Relaxed structures from a DFT study of CH3C(CH)CH3 adsorbed on Si-terminated TaSi2(10-12)

They can include metastable forms and reference structures, such as a clean host or a free molecule. Learned potentials proposed many of the starting structures, and made any amorphous part.

A slab (C4H7Si60Ta27), relaxed in rev-vdW-DF2 with the first 45 atoms held:
98
Lattice="14.3049 0 0 -4.6427 10.6756 0 0 0 25" pbc="T T F"
Si 10.787 1.638 6
Si 6.519 2.264 6.038
Si -0.298 5.197 6
Si 9.74 5.822 6.038
Si 2.923 8.755 6
Si -1.344 9.381 6.038
Si 13.721 0.529 6.488
Si 2.636 4.087 6.488
Si 5.857 7.646 6.488
Ta 8.317 0.564 6.88
Si 4.068 1.101 6.86
Ta 11.538 4.123 6.88
Si 7.289 4.66 6.86
Ta 0.454 7.681 6.88
Si 10.509 8.218 6.86
Ta 0.257 3.004 7.31
Ta 3.478 6.563 7.31
Ta 6.698 10.121 7.31
Ta 1.67 0.107 7.74
Ta 4.891 3.665 7.74
Ta 8.112 7.224 7.74
Si 9.069 3.049 7.759
Si -2.015 6.607 7.759
Si 1.205 10.166 7.759
Si 12.182 1.921 8.132
Si 1.098 5.48 8.132
Si 4.319 9.038 8.132
Si 6.761 2.045 8.581
Si 2.493 2.671 8.62
Si 9.981 5.604 8.581
Si 5.714 6.229 8.62
Si -1.103 9.162 8.581
Si 8.935 9.788 8.62
Si 9.695 0.936 9.069
Si -1.389 4.494 9.069
Si 1.831 8.053 9.069
Si 0.042 1.508 9.442
Si 3.263 5.067 9.442
Si 6.483 8.625 9.442
Ta 4.291 0.971 9.461
Ta 7.512 4.53 9.461
Ta 10.733 8.088 9.461
Ta 10.536 3.411 9.891
Ta -0.548 6.97 9.891
Ta 2.672 10.528 9.891
Ta 11.947 0.514 10.304
Si 5.05 3.442 10.306
Ta 0.867 4.075 10.302
Si 8.263 6.998 10.305
Ta 4.083 7.633 10.299
Si -2.818 10.557 10.307
Si 8.178 2.327 10.697
Si 11.402 5.872 10.697
Si 0.31 9.444 10.708
Si 1.689 6.625 11.133
Si 12.781 3.082 11.18
Si 9.149 9.58 11.231
Si 4.916 10.196 11.17
Si 2.699 2.467 11.265
Si 5.923 6.017 11.253
Si 5.651 1.365 11.703
Si 8.864 4.919 11.713
Si -2.201 8.469 11.735
Ta 0.291 1.41 12.017
Ta 3.516 4.962 12.018
Ta 6.733 8.524 12.023
Si 10.399 1.91 12.207
Si -0.703 5.502 12.228
Si 2.533 9.043 12.198
Ta 3.317 0.242 12.372
Ta 6.54 3.791 12.382
Ta 9.738 7.362 12.38
Ta 7.907 0.902 12.832
Ta 11.12 4.437 12.821
Si 12.23 0.241 12.949
Si 1.107 3.841 12.939
Si 4.358 7.394 12.931
Ta 0.081 8.023 12.888
Si 4.167 2.662 13.234
Si 7.371 6.225 13.235
Si -3.768 9.817 13.231
Si 1.818 6.282 13.505
Si 12.717 2.589 13.576
Si 8.857 3.303 13.613
Si -2.368 6.78 13.644
Si 4.904 9.768 13.576
Si 0.996 10.464 13.614
C -1.359 7.763 14.876
H -1.645 8.82 14.973
H -0.52 5.207 15.263
C -0.389 7.327 15.756
C -0.177 5.874 16.065
H 0.867 5.643 16.321
H 0.067 9.333 16.449
H 1.37 8.137 16.705
C 0.279 8.285 16.699
H -0.786 5.643 16.96
H -0.072 8.084 17.727

A slab (C4H7Si60Ta27), relaxed in rev-vdW-DF2 with the first 45 atoms held:
98
Lattice="14.3049 0 0 -4.6427 10.6756 0 0 0 25" pbc="T T F"
Si 10.787 1.638 6
Si 6.519 2.264 6.038
Si -0.298 5.197 6
Si 9.74 5.822 6.038
Si 2.923 8.755 6
Si -1.344 9.381 6.038
Si 13.721 0.529 6.488
Si 2.636 4.087 6.488
Si 5.857 7.646 6.488
Ta 8.317 0.564 6.88
Si 4.068 1.101 6.86
Ta 11.538 4.123 6.88
Si 7.289 4.66 6.86
Ta 0.454 7.681 6.88
Si 10.509 8.218 6.86
Ta 0.257 3.004 7.31
Ta 3.478 6.563 7.31
Ta 6.698 10.121 7.31
Ta 1.67 0.107 7.74
Ta 4.891 3.665 7.74
Ta 8.112 7.224 7.74
Si 9.069 3.049 7.759
Si -2.015 6.607 7.759
Si 1.205 10.166 7.759
Si 12.182 1.921 8.132
Si 1.098 5.48 8.132
Si 4.319 9.038 8.132
Si 6.761 2.045 8.581
Si 2.493 2.671 8.62
Si 9.981 5.604 8.581
Si 5.714 6.229 8.62
Si -1.103 9.162 8.581
Si 8.935 9.788 8.62
Si 9.695 0.936 9.069
Si -1.389 4.494 9.069
Si 1.831 8.053 9.069
Si 0.042 1.508 9.442
Si 3.263 5.067 9.442
Si 6.483 8.625 9.442
Ta 4.291 0.971 9.461
Ta 7.512 4.53 9.461
Ta 10.733 8.088 9.461
Ta 10.536 3.411 9.891
Ta -0.548 6.97 9.891
Ta 2.672 10.528 9.891
Ta 11.948 0.515 10.301
Si 5.051 3.445 10.309
Ta 0.874 4.069 10.307
Si 8.269 7.001 10.308
Ta 4.087 7.625 10.291
Si -2.824 10.565 10.308
Si 8.185 2.327 10.691
Si 11.4 5.887 10.695
Si 0.314 9.44 10.691
Si 12.777 3.087 11.17
Si 1.69 6.635 11.173
Si 9.139 9.574 11.241
Si 4.92 10.19 11.167
Si 2.71 2.451 11.293
Si 5.924 6.019 11.255
Si 8.874 4.924 11.713
Si -2.225 8.481 11.709
Si 5.635 1.345 11.759
Ta 0.277 1.413 12.017
Ta 3.506 4.982 12.019
Ta 6.732 8.521 12.027
Si 10.409 1.919 12.201
Si -0.691 5.473 12.215
Si 2.546 9.05 12.229
Ta 3.311 0.207 12.42
Ta 6.557 3.788 12.371
Ta 9.764 7.348 12.378
Ta 7.946 0.924 12.811
Ta 11.134 4.478 12.837
Ta 0.047 8.026 12.814
Si 12.227 0.263 12.944
Si 4.332 7.388 12.933
Si 1.121 3.822 12.951
Si 7.367 6.221 13.239
Si -3.757 9.784 13.237
Si 4.196 2.793 13.296
Si 12.748 2.64 13.572
Si 8.878 3.312 13.609
Si 1.679 6.209 13.584
Si -2.21 6.882 13.619
Si 4.922 9.77 13.571
Si 0.962 10.397 13.685
C 3.791 1.365 14.424
H 2.828 1.431 14.958
C 4.903 0.71 15.259
H 6.259 2.431 15.343
H -1.003 9.652 15.736
C 5.83 1.664 16.005
C -0.335 10.368 16.237
H 6.662 1.122 16.485
H 5.262 2.187 16.797
H 0.453 9.802 16.757
H 3.719 0.233 17.002

A slab (C4H7Si60Ta27), relaxed in rev-vdW-DF2 with the first 45 atoms held:
98
Lattice="14.3049 0 0 -4.6427 10.6756 0 0 0 25" pbc="T T F"
Si 10.787 1.638 6
Si 6.519 2.264 6.038
Si -0.298 5.197 6
Si 9.74 5.822 6.038
Si 2.923 8.755 6
Si -1.344 9.381 6.038
Si 13.721 0.529 6.488
Si 2.636 4.087 6.488
Si 5.857 7.646 6.488
Ta 8.317 0.564 6.88
Si 4.068 1.101 6.86
Ta 11.538 4.123 6.88
Si 7.289 4.66 6.86
Ta 0.454 7.681 6.88
Si 10.509 8.218 6.86
Ta 0.257 3.004 7.31
Ta 3.478 6.563 7.31
Ta 6.698 10.121 7.31
Ta 1.67 0.107 7.74
Ta 4.891 3.665 7.74
Ta 8.112 7.224 7.74
Si 9.069 3.049 7.759
Si -2.015 6.607 7.759
Si 1.205 10.166 7.759
Si 12.182 1.921 8.132
Si 1.098 5.48 8.132
Si 4.319 9.038 8.132
Si 6.761 2.045 8.581
Si 2.493 2.671 8.62
Si 9.981 5.604 8.581
Si 5.714 6.229 8.62
Si -1.103 9.162 8.581
Si 8.935 9.788 8.62
Si 9.695 0.936 9.069
Si -1.389 4.494 9.069
Si 1.831 8.053 9.069
Si 0.042 1.508 9.442
Si 3.263 5.067 9.442
Si 6.483 8.625 9.442
Ta 4.291 0.971 9.461
Ta 7.512 4.53 9.461
Ta 10.733 8.088 9.461
Ta 10.536 3.411 9.891
Ta -0.548 6.97 9.891
Ta 2.672 10.528 9.891
Ta 11.947 0.514 10.301
Si 5.04 3.445 10.309
Ta 0.863 4.073 10.3
Si 8.27 7 10.307
Ta 4.09 7.642 10.324
Si -2.824 10.556 10.309
Si 8.172 2.33 10.704
Si 11.4 5.885 10.697
Si 0.312 9.446 10.699
Si 2.703 2.461 11.249
Si 12.778 3.083 11.172
Si 5.94 6.009 11.233
Si 1.695 6.637 11.178
Si 4.92 10.243 11.201
Si 9.15 9.574 11.25
Si 5.652 1.371 11.706
Si 8.875 4.926 11.696
Si -2.217 8.479 11.717
Ta 0.285 1.407 12.021
Ta 3.506 4.953 12.029
Ta 6.738 8.525 12.018
Si 10.396 1.933 12.187
Si -0.685 5.484 12.203
Si 2.556 9.031 12.219
Ta 3.308 0.239 12.382
Ta 6.539 3.793 12.385
Ta 9.764 7.348 12.385
Ta 11.133 4.474 12.843
Ta 0.049 8.02 12.837
Si 12.235 0.259 12.932
Ta 7.897 0.912 12.899
Si 1.124 3.801 12.943
Si 4.367 7.29 12.949
Si 4.145 2.657 13.24
Si 7.372 6.226 13.235
Si -3.725 9.78 13.244
Si 4.872 9.541 13.542
Si 0.953 10.438 13.545
Si 12.76 2.64 13.573
Si 8.853 3.356 13.593
Si 1.623 6.151 13.573
Si -2.221 6.869 13.619
C 9.133 0.11 14.854
H 9.874 0.895 15.052
H 2.669 8.746 15.236
C 7.948 0.137 15.602
C 2.605 9.539 15.996
H 8.263 2.186 16.259
H 1.55 9.694 16.263
C 7.664 1.302 16.513
H 6.601 1.582 16.486
H 3.121 9.16 16.9
H 7.893 1.003 17.552

A slab (C4H7Si60Ta27), relaxed in rev-vdW-DF2 with the first 45 atoms held:
98
Lattice="14.3049 0 0 -4.6427 10.6756 0 0 0 25" pbc="T T F"
Si 10.787 1.638 6
Si 6.519 2.264 6.038
Si -0.298 5.197 6
Si 9.74 5.822 6.038
Si 2.923 8.755 6
Si -1.344 9.381 6.038
Si 13.721 0.529 6.488
Si 2.636 4.087 6.488
Si 5.857 7.646 6.488
Ta 8.317 0.564 6.88
Si 4.068 1.101 6.86
Ta 11.538 4.123 6.88
Si 7.289 4.66 6.86
Ta 0.454 7.681 6.88
Si 10.509 8.218 6.86
Ta 0.257 3.004 7.31
Ta 3.478 6.563 7.31
Ta 6.698 10.121 7.31
Ta 1.67 0.107 7.74
Ta 4.891 3.665 7.74
Ta 8.112 7.224 7.74
Si 9.069 3.049 7.759
Si -2.015 6.607 7.759
Si 1.205 10.166 7.759
Si 12.182 1.921 8.132
Si 1.098 5.48 8.132
Si 4.319 9.038 8.132
Si 6.761 2.045 8.581
Si 2.493 2.671 8.62
Si 9.981 5.604 8.581
Si 5.714 6.229 8.62
Si -1.103 9.162 8.581
Si 8.935 9.788 8.62
Si 9.695 0.936 9.069
Si -1.389 4.494 9.069
Si 1.831 8.053 9.069
Si 0.042 1.508 9.442
Si 3.263 5.067 9.442
Si 6.483 8.625 9.442
Ta 4.291 0.971 9.461
Ta 7.512 4.53 9.461
Ta 10.733 8.088 9.461
Ta 10.536 3.411 9.891
Ta -0.548 6.97 9.891
Ta 2.672 10.528 9.891
Ta 11.952 0.504 10.329
Si 5.05 3.437 10.312
Ta 0.866 4.072 10.293
Si 8.26 6.996 10.305
Ta 4.084 7.63 10.293
Si -2.808 10.559 10.356
Si 8.182 2.324 10.697
Si 11.403 5.882 10.686
Si 0.311 9.439 10.693
Si 2.711 2.476 11.25
Si 12.786 3.075 11.184
Si 5.921 6.013 11.246
Si 1.687 6.634 11.154
Si 9.19 9.563 11.165
Si 4.918 10.195 11.171
Si 5.66 1.326 11.704
Si 8.865 4.903 11.712
Si -2.231 8.482 11.737
Ta 3.512 4.986 12.017
Ta 6.718 8.507 12.028
Ta 0.308 1.394 12.061
Si 10.391 1.925 12.172
Si -0.687 5.479 12.194
Si 2.543 9.035 12.206
Ta 6.555 3.786 12.381
Ta 9.761 7.311 12.368
Ta 3.316 0.268 12.482
Ta 7.916 0.91 12.848
Ta 11.133 4.455 12.819
Ta 0.045 8.036 12.832
Si 1.104 3.883 12.911
Si 4.346 7.4 12.932
Si 12.286 0.191 13.01
Si 4.249 2.717 13.164
Si 7.352 6.205 13.236
Si 9.839 9.62 13.499
Si 12.644 2.546 13.596
Si 8.874 3.301 13.614
Si 1.752 6.275 13.566
Si -2.208 6.814 13.598
Si 4.932 9.782 13.573
Si 1.021 10.422 13.628
C 1.395 0.344 13.917
H 0.855 1.361 14.01
C 2.429 0.409 14.906
H 2.305 2.587 15.157
H -1.964 8.927 15.172
C 2.583 1.681 15.716
C -1.878 9.867 15.731
H 3.608 1.801 16.094
H -0.86 9.926 16.143
H 1.914 1.617 16.597
H -2.582 9.823 16.586

A slab (C4H7Si60Ta27), relaxed in rev-vdW-DF2 with the first 45 atoms held:
98
Lattice="14.3049 0 0 -4.6427 10.6756 0 0 0 25" pbc="T T F"
Si 10.787 1.638 6
Si 6.519 2.264 6.038
Si -0.298 5.197 6
Si 9.74 5.822 6.038
Si 2.923 8.755 6
Si -1.344 9.381 6.038
Si 13.721 0.529 6.488
Si 2.636 4.087 6.488
Si 5.857 7.646 6.488
Ta 8.317 0.564 6.88
Si 4.068 1.101 6.86
Ta 11.538 4.123 6.88
Si 7.289 4.66 6.86
Ta 0.454 7.681 6.88
Si 10.509 8.218 6.86
Ta 0.257 3.004 7.31
Ta 3.478 6.563 7.31
Ta 6.698 10.121 7.31
Ta 1.67 0.107 7.74
Ta 4.891 3.665 7.74
Ta 8.112 7.224 7.74
Si 9.069 3.049 7.759
Si -2.015 6.607 7.759
Si 1.205 10.166 7.759
Si 12.182 1.921 8.132
Si 1.098 5.48 8.132
Si 4.319 9.038 8.132
Si 6.761 2.045 8.581
Si 2.493 2.671 8.62
Si 9.981 5.604 8.581
Si 5.714 6.229 8.62
Si -1.103 9.162 8.581
Si 8.935 9.788 8.62
Si 9.695 0.936 9.069
Si -1.389 4.494 9.069
Si 1.831 8.053 9.069
Si 0.042 1.508 9.442
Si 3.263 5.067 9.442
Si 6.483 8.625 9.442
Ta 4.291 0.971 9.461
Ta 7.512 4.53 9.461
Ta 10.733 8.088 9.461
Ta 10.536 3.411 9.891
Ta -0.548 6.97 9.891
Ta 2.672 10.528 9.891
Ta 11.95 0.503 10.319
Si 5.05 3.448 10.307
Ta 0.865 4.08 10.294
Si 8.262 7.011 10.326
Ta 4.079 7.645 10.311
Si -2.819 10.557 10.312
Si 8.17 2.333 10.685
Si 11.407 5.878 10.689
Si 0.312 9.441 10.695
Si 2.703 2.463 11.244
Si 12.779 3.075 11.156
Si 1.692 6.643 11.165
Si 4.922 10.217 11.226
Si 5.917 6.028 11.257
Si 9.152 9.567 11.262
Si 5.634 1.37 11.708
Si 8.871 4.911 11.699
Si -2.208 8.479 11.71
Ta 0.301 1.423 12.021
Ta 3.501 4.975 12.032
Ta 6.715 8.548 12.033
Si 10.368 1.931 12.224
Si -0.68 5.504 12.195
Si 2.487 9.025 12.174
Ta 3.316 0.233 12.386
Ta 6.544 3.797 12.378
Ta 9.797 7.324 12.379
Ta 7.885 0.926 12.8
Ta 11.135 4.493 12.841
Ta 0.049 8.038 12.842
Si 1.125 3.882 12.921
Si 12.285 0.534 12.971
Si 4.347 7.395 12.951
Si 4.139 2.678 13.229
Si 7.388 6.221 13.229
Si -3.677 9.784 13.244
Si -1.278 2.936 13.581
Si 8.861 3.32 13.627
Si 1.742 6.284 13.579
Si -2.214 6.879 13.63
Si 0.993 10.438 13.615
Si 4.701 9.638 13.714
C 7.158 9.727 14.006
H 8.081 9.258 14.402
C 6.062 9.786 15.082
H 10.556 1.291 15.275
H 6.104 7.619 15.437
C 10.652 0.393 15.906
C 6.127 8.568 15.998
H 11.582 0.492 16.495
H 9.803 0.381 16.608
H 7.072 8.588 16.57
H 5.295 8.566 16.718
